Relaxed structures: Be3Ir on amorphous Al2O3

The learned potential PET-MAD made the oxide and the electrode by melting and quenching. DFT then relaxed the atoms toward forces of 0.1 eV/Å.

A periodic stack of oxide and electrode (Al58Be95Ir31O87), relaxed in r2SCAN:
271
Lattice="10.5 0 0 0 10.5 0 0 0 27.9982" pbc="T T T"
O 8.232 3.063 0.031
O 8.472 0.357 0.301
Al 7.912 6.939 0.348
Al 5.148 5.113 0.353
O 5.579 3.342 0.568
O 6.172 6.481 0.555
O 3.421 5.334 0.802
O 4.861 0.649 0.896
O 4.035 8.435 0.985
Al 2.402 7.434 1.06
Al 1.145 2.014 1.199
O 0.886 6.202 1.195
O 7.333 8.562 1.249
Al 3.191 10.071 1.157
Al 7.178 3.203 1.43
Al 5.625 8.01 1.71
O 1.921 3.43 1.777
O 1.721 9.018 1.769
Al 8.839 0.736 1.945
O 2.467 1.027 1.921
O 8.666 6.686 2.082
O 7.279 1.576 2.304
O 10.22 1.814 2.296
Al 2.379 5.042 2.389
Al 5.697 0.764 2.451
O 9.512 9.741 2.534
O 7.038 4.469 2.555
Al 10.31 6.168 2.615
O 2.815 6.773 2.737
Al 8.475 8.354 2.712
O 5.695 9.578 2.919
Al 3.072 2.462 2.971
O 5.516 6.979 3.21
Al 0.724 9.144 3.259
O 3.648 4.15 3.366
O 4.672 1.704 3.532
O 0.824 5.084 3.601
Al 6.737 5.738 3.669
O 10.231 7.649 3.652
Al 0.254 1.59 3.976
Al 3.625 7.246 4.223
O 1.849 2.259 4.255
O 7.781 8.381 4.393
O 0.67 10.437 4.431
Al 6.173 9.164 4.585
O 2.191 8.426 4.743
O 9.274 1.47 4.913
O 8.172 5.821 4.888
Al 4.172 4.504 5.013
O 5.798 5.118 5.121
Al 9.227 7.33 5.232
O 4.654 8.467 5.234
O 6.364 0.34 5.269
Al 5.053 1.644 5.331
O 3.025 5.838 5.297
Al 1.284 5.108 5.354
O 3.59 0.625 5.879
Al 7.791 1.319 5.855
O 6.835 2.79 5.87
O 3.991 3.007 5.88
Al 3.293 9.425 5.868
Al 10.169 0.098 6.049
Al 2.357 2.109 5.981
Al 7.258 4.566 5.981
O 0.287 6.422 5.978
O 10.063 8.769 6.101
Al 1.12 7.952 6.186
O 1.3 3.665 6.356
O 0.932 1.216 6.743
O 8.626 0.294 7.008
O 2.35 8.718 7.215
O 7.992 4.931 7.513
Al 0.575 2.716 7.848
Be 8.39 3.678 8.306
Be 8.824 0.301 8.534
Be 2.443 8.479 8.716
Be 8.088 5.964 8.828
Be 4.277 3.069 9.262
Be 5.866 6.176 9.265
Be 9.098 8.165 9.313
Be 10.279 4.384 9.55
Be 3.206 1.38 9.684
Ir 9.335 2.304 9.674
Be 6.939 2.391 9.669
Be 3.574 5.08 9.773
Be 1.459 5.678 9.782
Be 4.814 8.126 9.752
Be 0.965 1.067 9.878
Ir 1.898 3.288 9.864
Be 6.072 9.914 9.89
Ir 7.031 7.948 9.992
Be 0.533 7.821 10.063
Be 8.084 4.131 10.412
Ir 5.73 4.301 10.389
Ir 9.849 10.049 10.359
Ir 2.831 7.546 10.573
Ir 5.235 1.235 10.71
Ir 9.534 6.157 10.672
Be 1.546 9.639 10.739
Be 3.756 9.908 10.668
Be 7.754 0.779 10.862
Be 7.17 6.02 11.061
Be 4.965 6.438 11.139
Be 3.83 3.018 11.38
Be 9.861 3.832 11.524
Be 8.725 8.36 11.559
Be 0.088 1.735 11.702
Ir 2.485 1.145 11.765
Be 1.163 6.15 11.801
Be 6.449 2.724 11.953
Ir 3.232 5.062 12.049
Be 1.454 3.536 12.149
Be 6.842 9.345 12.102
Be 4.479 8.15 12.154
Be 8.496 2.345 12.322
Ir 0.44 8.25 12.285
Be 9.042 0.12 12.547
Be 5.638 5.063 12.52
Be 2.64 9.38 12.616
Ir 7.86 4.612 12.657
Be 4.65 10.319 12.794
Be 0.757 10.391 12.829
Be 8.898 6.8 12.988
Be 2.446 7.25 13.02
Ir 6.435 7.189 13.002
Be 4.78 1.843 13.143
Be 10.198 5.246 13.09
Ir 6.881 0.805 13.242
Be 1.21 1.774 13.546
Be 2.977 2.911 13.453
Ir 10.089 3.189 13.781
Be 4.324 6.247 13.824
Be 4.53 4.089 13.931
Ir 8.691 8.894 13.904
Be 6.593 3.057 14.038
Be 1.949 5.122 14.017
Ir 4.113 8.555 14.306
Be 1.369 8.953 14.407
Ir 2.887 0.69 14.52
Be 8.566 1.684 14.536
Be 6.518 5.313 14.544
Be 6.484 9.106 14.475
Ir 0.212 6.842 14.647
Be 8.857 5.173 14.729
Be 5.136 0.296 14.792
Be 7.898 7.046 14.945
Ir 10.485 0.475 15.056
Be 2.561 7.071 15.111
Be 4.256 2.447 15.215
Be 1.804 2.997 15.288
Be 0.209 4.642 15.526
Be 5.715 7.205 15.572
Be 8.298 10.398 15.594
Be 6.641 1.696 15.667
Be 8.052 3.457 15.784
Ir 3.507 4.688 15.833
Be 9.83 8.792 15.896
Be 10.289 2.533 16.035
Be 5.77 3.82 15.998
Be 3.036 9.6 16.223
Be 1.573 5.851 16.408
Be 5.187 9.085 16.401
Be 1.733 1.081 16.51
Be 1.129 7.969 16.536
Be 9.507 6.572 16.619
Ir 7.515 8.443 16.641
Be 6.737 0.013 16.919
Ir 4.6 0.831 16.918
Ir 7.332 5.502 16.851
Be 3.185 2.663 17.09
Ir 3.372 7.396 17.146
Be 5.016 5.743 17.159
Ir 8.612 1.617 17.297
Be 0.144 10.35 17.275
Ir 1.251 3.906 17.502
Be 9.466 3.851 17.532
Be 7.369 3.442 17.903
Be 5.734 7.658 17.955
Be 6.379 1.68 18.088
Ir 5.056 3.637 18.132
Be 3.157 5.219 18.15
Be 8.535 9.939 18.086
Be 0.26 1.976 18.246
Be 3.952 9.401 18.169
Be 1.527 6.882 18.348
Be 8.117 7.023 18.341
Ir 10.058 8.203 18.302
Be 1.796 9.028 18.341
Ir 2.312 0.733 18.674
Be 10.194 5.63 18.828
Be 6.302 5.227 18.855
Be 4.517 1.613 19.094
Be 2.906 3.09 19.122
Ir 6.167 9.828 19.058
Be 0.118 10.408 19.348
Be 7.814 0.97 19.603
Be 8.233 8.792 19.913
Be 4.139 10.236 20.057
O 9.806 5.666 20.39
Al 10.235 7.46 20.579
Be 5.872 8.537 20.695
O 0.047 0.12 20.941
O 8.141 1.53 21.107
Al 1.627 9.816 21.194
O 1.272 8.017 21.431
O 8.783 8.26 21.4
O 3.41 10.293 21.456
Al 3.95 1.617 21.637
Al 9.58 4.587 21.731
Al 9.776 1.41 21.765
O 5.367 2.78 21.849
O 0.036 3.03 21.901
O 6.085 7.798 21.994
Al 7.057 2.536 22.072
O 3.007 3.042 22.228
O 7.912 4.04 22.166
O 1.156 5.492 22.294
Al 2.265 6.927 22.528
Al 1.523 3.801 22.573
O 3.678 5.715 22.576
Al 4.493 4.131 22.697
Al 7.658 8.214 22.718
O 3.633 8.101 22.857
Al 4.96 6.903 23.102
O 1.654 10.164 23.069
O 5.931 5.271 23.243
O 9.447 5.399 23.293
Al 3.416 9.79 23.31
O 4.304 0.842 23.435
O 9.592 0.767 23.485
Al 7.713 5.279 23.619
O 6.922 1.788 23.767
O 7.758 7.047 24.012
O 7.312 9.421 24.002
Al 0.43 5.713 24.157
Al 0.601 0.254 24.273
Al 8.005 0.501 24.288
O 1.279 4.086 24.303
O 1.528 7.132 24.273
O 4.7 3.559 24.447
Al 5.237 1.895 24.466
O 5.364 6.962 24.954
O 3.374 9.278 25.125
Al 5.505 5.08 25.153
O 1.333 1.572 25.264
Al 6.855 7.986 25.314
O 7.309 4.753 25.401
Al 1.91 8.238 25.605
Al 0.799 3.233 25.714
O 10.136 5.705 25.743
O 0.769 9.662 25.705
O 8.31 0.487 25.996
O 9.577 3.019 25.966
O 5.061 1.236 26.134
Al 4.431 10.022 26.323
Al 8.764 4.57 26.441
O 6.016 9.297 26.491
Al 1.504 0.51 26.675
O 4.553 4.9 26.67
O 8.037 7.987 26.787
O 1.309 4.399 27.025
Al 9.027 1.717 27.154
O 1.748 7.345 27.176
Al 7.649 9.697 27.236
Al 2.988 4.286 27.395
Al 0.401 5.986 27.369
O 2.94 10.3 27.389
O 3.088 2.56 27.459
O 0.388 1.404 27.721
Al 4.693 1.998 27.73
O 9.061 5.659 27.839

A periodic stack of oxide and electrode (Al58Be95Ir31O87), relaxed in r2SCAN:
271
Lattice="10.5 0 0 0 10.5 0 0 0 27.0228" pbc="T T T"
O 10.021 10.044 -0.002
O 7.546 8.313 0.142
Al 9.852 3.223 0.424
O 1.804 5.802 0.642
O 6.899 5.64 0.704
Al 0.158 6.21 0.741
O 9.001 1.778 1.139
O 1.117 3.051 1.124
O 4.316 1.471 1.215
O 3.98 4.439 1.308
O 2.643 9.453 1.327
O 6.424 3.249 1.446
O 9.756 4.807 1.385
O 6.57 0.012 1.481
Al 7.243 1.647 1.523
Al 9.847 0.271 1.625
Al 4.822 10.188 1.648
O 0.196 7.619 1.892
Al 7.22 8.877 1.851
O 5.407 8.443 1.991
Al 4.785 3.022 2.057
Al 2.667 5.37 2.073
O 0.82 0.859 2.308
Al 1.787 8.242 2.374
Al 6.911 5.768 2.495
O 8.891 9.519 2.483
O 2.996 7.032 2.698
O 7.735 7.338 2.722
Al 1.167 2.677 2.913
Al 2.357 0.227 2.989
Al 9.505 4.536 3.152
Al 9.392 7.804 3.205
O 7.418 1.742 3.299
O 7.778 4.506 3.344
Al 4.626 7.467 3.256
O 4.118 10.379 3.26
O 2.015 4.461 3.447
O 5.383 5.886 3.39
O 5.167 3.206 3.746
O 2.467 1.82 3.791
O 10.249 3.138 3.788
O 9.851 6.084 3.84
O 1.514 9.332 3.763
Al 7.016 3.216 4.349
Al 7.963 0.821 4.726
Al 4.729 4.615 4.797
O 4.675 8.309 4.811
Al 4.918 10.091 4.838
O 9.863 8.211 4.915
O 6.601 10.311 5.012
O 9.681 0.513 5.182
O 3.486 5.972 5.235
Al 0.33 9.655 5.189
Al 2.115 4.827 5.266
Al 2.827 1.954 5.525
Al 9.877 6.517 5.536
O 8.122 2.421 5.557
O 6.305 4.399 5.583
O 3.405 3.611 5.701
O 3.695 0.415 5.878
Al 9.851 2.169 6.21
O 0.656 5.41 6.165
Al 4.208 7.28 6.173
O 1.251 2.206 6.288
O 8.426 6.417 6.521
O 1.204 9.692 6.618
Al 6.938 5.412 6.861
O 5.531 6.484 6.991
O 3.422 8.319 7.302
Al 2.763 10.033 7.268
Be 0.144 4.826 7.658
Be 1.423 2.31 7.927
Be 8.653 6.851 8.071
Be 7.95 9.392 8.205
Be 8.649 1.142 8.444
Be 4.032 3.679 8.426
Be 5.027 5.994 8.409
Be 4.888 0.27 8.728
Ir 9.823 2.913 8.71
Be 8.051 4.42 8.745
Be 3.288 7.629 8.745
Be 7.189 2.551 9.014
Be 0.339 0.763 9.143
Be 5.943 8.738 9.097
Be 1.191 6.476 9.197
Ir 2.878 0.945 9.329
Ir 3.089 5.392 9.432
Ir 6.938 0.313 9.491
Be 1.061 4.337 9.623
Be 1.815 9.535 9.596
Be 5.101 2.049 9.696
Ir 9.625 5.697 9.743
Be 7.107 6.025 9.792
Ir 5.803 4.228 9.922
Ir 7.953 8.068 9.913
Be 2.991 3.141 10.116
Be 4.051 9.339 10.169
Be 9.071 9.954 10.203
Be 10.363 8.022 10.281
Be 1.048 2.236 10.352
Ir 5.034 7.124 10.365
Be 9.101 1.605 10.701
Be 8.03 4.154 10.856
Ir 2.246 7.855 10.874
Be 10.101 3.553 11.028
Be 6.617 2.42 11.123
Be 6.42 9.251 11.194
Ir 0.527 10.268 11.212
Be 3.928 4.832 11.327
Be 1.024 5.966 11.341
Be 8.819 6.764 11.539
Ir 4.877 0.593 11.57
Be 7.295 0.683 11.836
Be 2.524 1.505 11.771
Be 4.488 2.852 11.857
Be 2.837 9.897 11.885
Ir 1.801 3.804 11.988
Be 5.559 5.879 12.141
Be 4.511 8.544 12.072
Be 8.717 8.833 12.203
Be 9.776 5.082 12.281
Be 0.352 1.792 12.514
Be 0.647 8.239 12.514
Be 6.981 7.616 12.555
Be 9.16 0.473 12.723
Ir 8.483 2.819 12.697
Be 6.475 4.005 12.657
Be 3.149 6.373 12.711
Be 5.97 1.963 13.33
Ir 6.696 9.789 13.43
Be 3.868 1.398 13.513
Ir 4.248 4.423 13.531
Be 1.131 5.595 13.581
Be 2.77 8.294 13.607
Be 0.033 3.585 13.707
Ir 9.343 6.968 13.653
Be 4.39 9.862 13.834
Ir 1.854 10.43 13.839
Be 1.925 2.323 14.034
Be 8.629 4.827 13.993
Ir 5.058 7.392 13.968
Be 10.038 9.388 14.046
Be 6.797 5.896 14.063
Be 7.716 1.281 14.229
Be 0.762 7.621 14.598
Ir 9.947 1.247 14.735
Be 7.567 8.001 14.685
Ir 6.809 3.716 14.973
Ir 2.66 6.573 15.228
Be 4.367 2.827 15.353
Be 9.059 3.303 15.354
Be 2.39 4.331 15.446
Be 4.956 5.356 15.373
Ir 5.776 1.039 15.53
Be 8.058 10.058 15.528
Be 3.416 0.556 15.551
Be 0.609 2.971 15.645
Ir 0.061 5.292 15.634
Be 5.996 9.204 15.562
Be 4.064 8.284 15.744
Be 1.929 9.123 15.796
Be 8.115 5.781 15.949
Be 1.327 0.761 15.96
Be 6.02 7.071 16.002
Be 9.475 7.704 16.03
Be 10.167 9.972 16.181
Be 8.067 1.7 16.452
Be 1.042 7.22 16.732
Ir 2.465 2.47 16.825
Be 6.25 2.993 17.041
Be 10.188 1.685 17.239
Be 4.064 4.064 17.193
Be 4.008 6.235 17.166
Ir 7.536 8.062 17.303
Be 6.697 0.296 17.358
Be 4.393 1.358 17.353
Ir 5.999 5.258 17.437
Be 0.439 3.812 17.49
Be 2.812 7.985 17.463
Ir 4.726 9.537 17.502
Be 2.619 0.056 17.61
Ir 8.635 4.025 17.713
Ir 1.982 5.374 17.747
Be 10.047 6.082 17.709
Ir 0.834 9.143 17.957
Ir 8.844 10.439 17.997
Be 5.575 7.478 18.18
Be 7.942 6.169 18.271
Be 8.503 2.008 18.837
Be 2.419 3.336 18.79
Be 6.671 9.547 18.92
Be 9.337 8.342 19.01
Be 1.302 7.175 19.089
Be 3.13 9.179 19.191
Be 7.01 4.36 19.357
Al 3.757 5.162 19.395
Al 10.144 4.381 19.663
Be 0.171 10.365 19.658
O 3.157 3.511 20.147
O 8.333 2.04 20.42
O 6.592 9.885 20.629
O 6.686 4.799 20.719
O 1.338 7.028 20.713
O 9.155 7.977 20.658
O 3.538 8.795 20.651
O 0.386 3.037 20.769
O 3.97 6.052 20.906
O 0.388 0.408 21.117
Al 7.123 1.063 21.216
Al 7.604 8.477 21.213
O 9.851 5.291 21.286
Al 2.072 3.01 21.389
Al 5.635 5.902 21.434
Al 5.017 9.306 21.356
Al 9.675 1.673 21.54
Al 10.309 6.984 21.538
Al 2.759 7.494 21.63
O 5.967 7.69 21.593
O 5.7 1.8 21.712
O 8.418 0.436 22.32
O 2.66 1.546 22.264
Al 1.583 0.103 22.392
Al 10.416 4.259 22.607
O 1.848 8.87 22.577
O 1.707 4.239 22.664
Al 4.417 1.692 22.833
O 4.566 10.18 22.817
O 9.858 2.643 23.023
O 7.798 8.421 22.974
O 4.318 3.631 23.247
O 5.997 5.7 23.194
O 3.19 6.717 23.199
O 10.441 7.171 23.359
Al 3.087 4.935 23.475
Al 6.512 7.358 23.65
Al 8.388 9.953 23.799
O 0.745 0.044 23.992
Al 5.898 4.097 23.964
O 7.271 2.99 24.075
O 9.618 4.806 24.144
Al 0.853 8.664 24.057
O 5.119 8.151 24.445
Al 5.102 9.954 24.521
O 4.995 1.397 24.561
Al 9.079 3.084 24.637
O 6.848 10.207 24.639
Al 9.326 6.458 24.661
O 9.54 8.976 24.805
O 8.836 1.14 24.954
Al 6.999 1.448 24.966
O 7.539 6.753 25.037
Al 3.617 7.151 24.979
O 3.023 5.386 25.17
O 2.233 8.412 25.38
Al 0.015 0.685 25.538
O 5.629 4.331 25.734
O 0.203 2.582 25.846
O 3.417 2.952 26.242
O 1.743 0.689 26.324
O 8.518 3.698 26.324
O 9.912 6.935 26.326
O 4.329 10.206 26.271
Al 4.643 1.606 26.384
O 4.704 6.673 26.447
Al 4.023 4.811 26.505
Al 9.161 8.591 26.485
O 6.456 1.847 26.581
Al 6.498 6.922 26.567
Al 2.631 9.709 26.576
Al 1.823 2.421 26.668
Al 6.892 3.966 26.927

A periodic stack of oxide and electrode (Al58Be95Ir31O87), relaxed in r2SCAN:
271
Lattice="10.5 0 0 0 10.5 0 0 0 28.1844" pbc="T T T"
O 6.264 3.759 0.155
O 3.599 4.604 0.241
Al 2.921 6.367 0.26
O 4.196 1.696 0.428
O 9.038 5.16 0.442
O 6.317 6.237 0.35
Al 0.517 0.899 0.481
Al 5.987 2.037 0.486
Al 3.725 10.424 0.619
Al 3.049 3.008 0.823
O 1.907 10.268 0.779
Al 7.331 4.95 1.01
O 1.266 6.341 1.018
Al 1.25 8.381 0.979
Al 5.884 7.915 1.062
O 9.939 8.405 1.105
O 4.191 7.147 1.442
O 5.106 9.824 1.592
Al 10.25 5.75 1.658
O 10.445 1.549 1.999
O 6.317 1.785 2.232
O 6.84 8.052 2.503
O 2.652 2.943 2.552
O 2.111 8.258 2.607
O 8.196 10.252 2.566
O 7.462 4.473 2.673
Al 6.443 10.483 2.666
O 0.383 4.467 2.77
O 9.185 6.622 2.801
Al 0.858 2.744 2.914
Al 8.792 8.519 2.886
Al 3.483 7.172 3.085
Al 9.495 0.727 3.546
O 2.948 5.558 3.534
Al 6.86 3.024 3.568
O 10.266 9.5 3.565
O 8.34 2.09 3.964
Al 3.388 3.896 3.955
Al 8.298 5.494 3.978
Al 1.151 8.625 3.997
Al 6.342 8.058 4.205
O 5.081 3.387 4.315
Al 1.014 5.325 4.321
O 6.06 9.936 4.338
O 0.595 1.801 4.359
O 4.344 7.979 4.46
O 6.597 6.305 4.565
O 8.146 8.32 4.606
O 1.177 7.057 4.845
O 9.819 5.276 4.991
O 1.914 3.911 5.087
O 7.609 4.08 5.235
O 1.883 9.543 5.294
O 9.339 0.552 5.67
Al 8.455 2.171 5.784
Al 3.482 8.878 5.812
Al 1.052 2.538 5.922
O 6.609 1.692 6.001
Al 6.073 10.493 6.018
Al 5.311 2.963 6.12
Al 6.81 5.477 6.09
Al 0.387 10.356 6.18
Al 8.514 8.254 6.29
O 3.794 2.342 6.575
O 9.926 3.1 6.588
Al 1.048 7.438 6.61
O 4.383 10.176 6.587
O 8.143 6.518 6.704
O 10.253 8.702 6.654
Al 9.456 5.102 6.763
O 1.49 1.081 6.901
O 7.088 9.238 6.887
O 5.704 4.488 6.977
O 2.764 7.759 7.029
O 0.344 6.083 7.384
Al 3.302 1.06 7.664
Be 9.596 3.181 8.277
Be 6.371 4.202 8.417
Be 3.228 7.282 8.437
Be 6.831 9.2 8.381
Be 10.468 5.607 8.862
Be 8.445 4.691 9.138
Be 2.267 5.354 9.32
Ir 7.558 2.365 9.443
Be 5.211 2.658 9.445
Ir 4.534 5.178 9.518
Be 6.02 0.605 9.638
Be 2.963 3.329 9.551
Be 8.188 0.09 9.821
Be 5.049 7.329 9.848
Be 1.409 1.649 9.876
Be 9.78 1.698 9.891
Be 7.057 6.481 9.865
Ir 0.759 3.867 10.019
Be 4.226 9.374 10.052
Ir 3.62 1.092 10.173
Be 2.047 9.717 10.151
Be 0.417 8.054 10.276
Be 8.77 8.298 10.336
Ir 6.515 8.874 10.418
Be 6.657 4.304 10.508
Ir 2.807 7.431 10.568
Be 8.973 3.502 10.887
Ir 9.196 6.037 10.877
Be 0.942 6.134 10.963
Ir 10.203 10.092 10.982
Be 4.416 3.474 11.296
Be 2.8 5.049 11.316
Be 6.341 2.143 11.388
Be 8.47 1.423 11.558
Be 4.89 5.724 11.568
Be 1.791 0.747 11.702
Be 2.292 2.909 11.683
Be 5.45 10.389 11.706
Be 7.446 7.314 11.937
Be 1.525 8.636 12.033
Be 8.124 9.749 11.976
Be 0.058 4.455 12.072
Be 4.929 8.104 12.146
Ir 0.109 2.172 12.208
Be 3.335 9.963 12.178
Be 9.706 7.941 12.407
Be 7.923 5.244 12.593
Ir 4.557 1.667 12.803
Be 5.888 4.036 12.821
Be 3.511 6.712 12.977
Be 6.846 0.739 13.163
Be 9.354 0.521 13.353
Be 9.122 3.398 13.37
Ir 3.506 4.294 13.432
Be 1.741 5.822 13.516
Ir 5.806 6.251 13.484
Be 2.196 2.044 13.622
Ir 6.851 8.835 13.593
Ir 1.034 10.22 13.58
Be 4.793 9.721 13.712
Be 0.981 3.827 13.843
Ir 10.037 5.846 13.79
Be 0.893 7.759 14.041
Be 2.829 8.741 13.973
Be 8.048 6.979 14.216
Be 6.187 2.62 14.276
Be 3.281 0.383 14.401
Be 0.153 1.982 14.506
Ir 7.562 4.389 14.648
Be 4.72 7.769 14.671
Be 9.733 8.889 14.798
Be 4.116 2.52 14.935
Be 7.868 10.264 14.878
Be 5.282 4.648 14.959
Ir 5.691 0.68 15.174
Be 7.953 1.986 15.204
Be 1.564 0.855 15.532
Be 9.689 3.813 15.541
Be 3.233 5.122 15.514
Be 2.434 7.318 15.68
Be 1.331 9.263 15.717
Ir 2.04 3.042 15.782
Be 0.866 5.095 15.75
Be 6.613 6.392 15.843
Ir 9.711 0.476 15.857
Be 8.885 5.865 15.953
Be 6.058 9.052 16
Ir 3.739 9.316 16.105
Ir 0.238 7.216 16.216
Ir 8.109 8.341 16.421
Be 6.462 4.147 16.591
Be 3.648 1.332 16.677
Be 7.558 0.411 16.81
Be 6.029 2.03 16.937
Be 4.128 7.266 16.948
Be 4.098 3.622 17.107
Be 0.138 2.635 17.17
Ir 8.273 3.014 17.213
Be 10.258 9.231 17.276
Be 5.375 0.095 17.491
Ir 2.392 5.421 17.572
Ir 1.482 0.797 17.698
Ir 5.26 5.557 17.789
Be 6.565 7.411 17.757
Be 9.012 6.978 17.883
Ir 10.076 5.023 17.957
Be 7.715 5.066 18.046
Ir 1.942 8.479 18.042
Be 9.399 0.978 18.102
Be 2.293 2.996 18.213
Be 7.043 9.406 18.417
Be 6.139 3.396 18.544
Be 0.659 6.847 18.506
Be 3.429 10.328 18.483
Ir 4.347 1.974 18.799
Ir 7.204 1.215 18.928
Be 3.427 6.709 18.949
Ir 4.803 8.454 18.936
Be 9.505 3.373 19.385
Be 3.916 4.294 19.43
Be 1.163 4.923 19.545
Be 0.543 9.557 19.506
Be 5.511 0.052 19.589
Be 5.776 6.531 19.757
Be 2.625 8.511 20.008
Be 5.925 2.037 20.548
Al 8.711 1.296 20.698
O 9.752 2.824 20.937
O 10.38 9.428 20.945
O 6.388 5.957 21.039
O 4.054 4.681 21.094
O 1.274 5.13 21.139
Al 4.375 9.403 21.151
O 2.598 9.275 21.317
O 9.094 7.097 21.831
O 6.098 2.823 21.856
Al 0.113 6.243 21.933
Al 5.64 4.556 21.982
O 8.604 0.398 22.205
Al 2.705 4.692 22.166
Al 7.404 6.741 22.234
Al 8.95 9.107 22.159
Al 1.075 9.288 22.267
Al 0.12 3.228 22.468
O 1.299 7.46 22.529
O 7.286 8.466 22.721
O 1.932 3.232 22.842
O 4.644 9.405 22.91
O 10.286 4.932 23.222
O 6.797 5.461 23.337
O 1.714 0.057 23.374
Al 5.655 2.175 23.518
O 6.586 0.671 23.647
O 9.99 2.036 23.573
O 4.639 3.772 23.582
O 10.068 9.143 23.568
O 3.064 5.753 23.727
Al 6.229 9.478 23.718
Al 8.267 1.39 23.776
Al 3.345 10.116 23.898
O 4.034 1.284 24.126
Al 2.106 7.19 24.055
Al 2.762 2.501 24.242
O 7.213 2.876 24.336
Al 0.328 0.639 24.632
Al 7.117 4.554 24.808
O 3.057 8.495 24.828
Al 4.138 4.858 24.907
Al 10.24 5.429 24.925
O 0.635 6.943 25.025
O 8.915 0.654 25.276
O 1.429 1.915 25.288
Al 10.292 8.585 25.311
O 6.01 9.096 25.371
O 3.03 3.711 25.641
O 8.607 5.102 25.613
O 5.668 4.846 25.842
O 0.795 9.887 25.796
O 0.419 4.495 26.318
Al 1.553 3.165 26.473
O 9.112 8.137 26.451
Al 3.477 8.242 26.543
O 4.004 6.506 26.842
Al 8.503 1.173 26.888
Al 6.108 9.782 26.925
Al 9.31 4.341 27.091
O 8.97 2.729 27.342
O 4.337 9.612 27.307
O 6.73 0.95 27.391
Al 5.208 5.179 27.565
O 2.257 7.967 27.762
O 9.527 0.158 27.933
Al 8.893 8.926 27.949
O 1.56 2.462 28.108
O 7.046 8.846 28.114
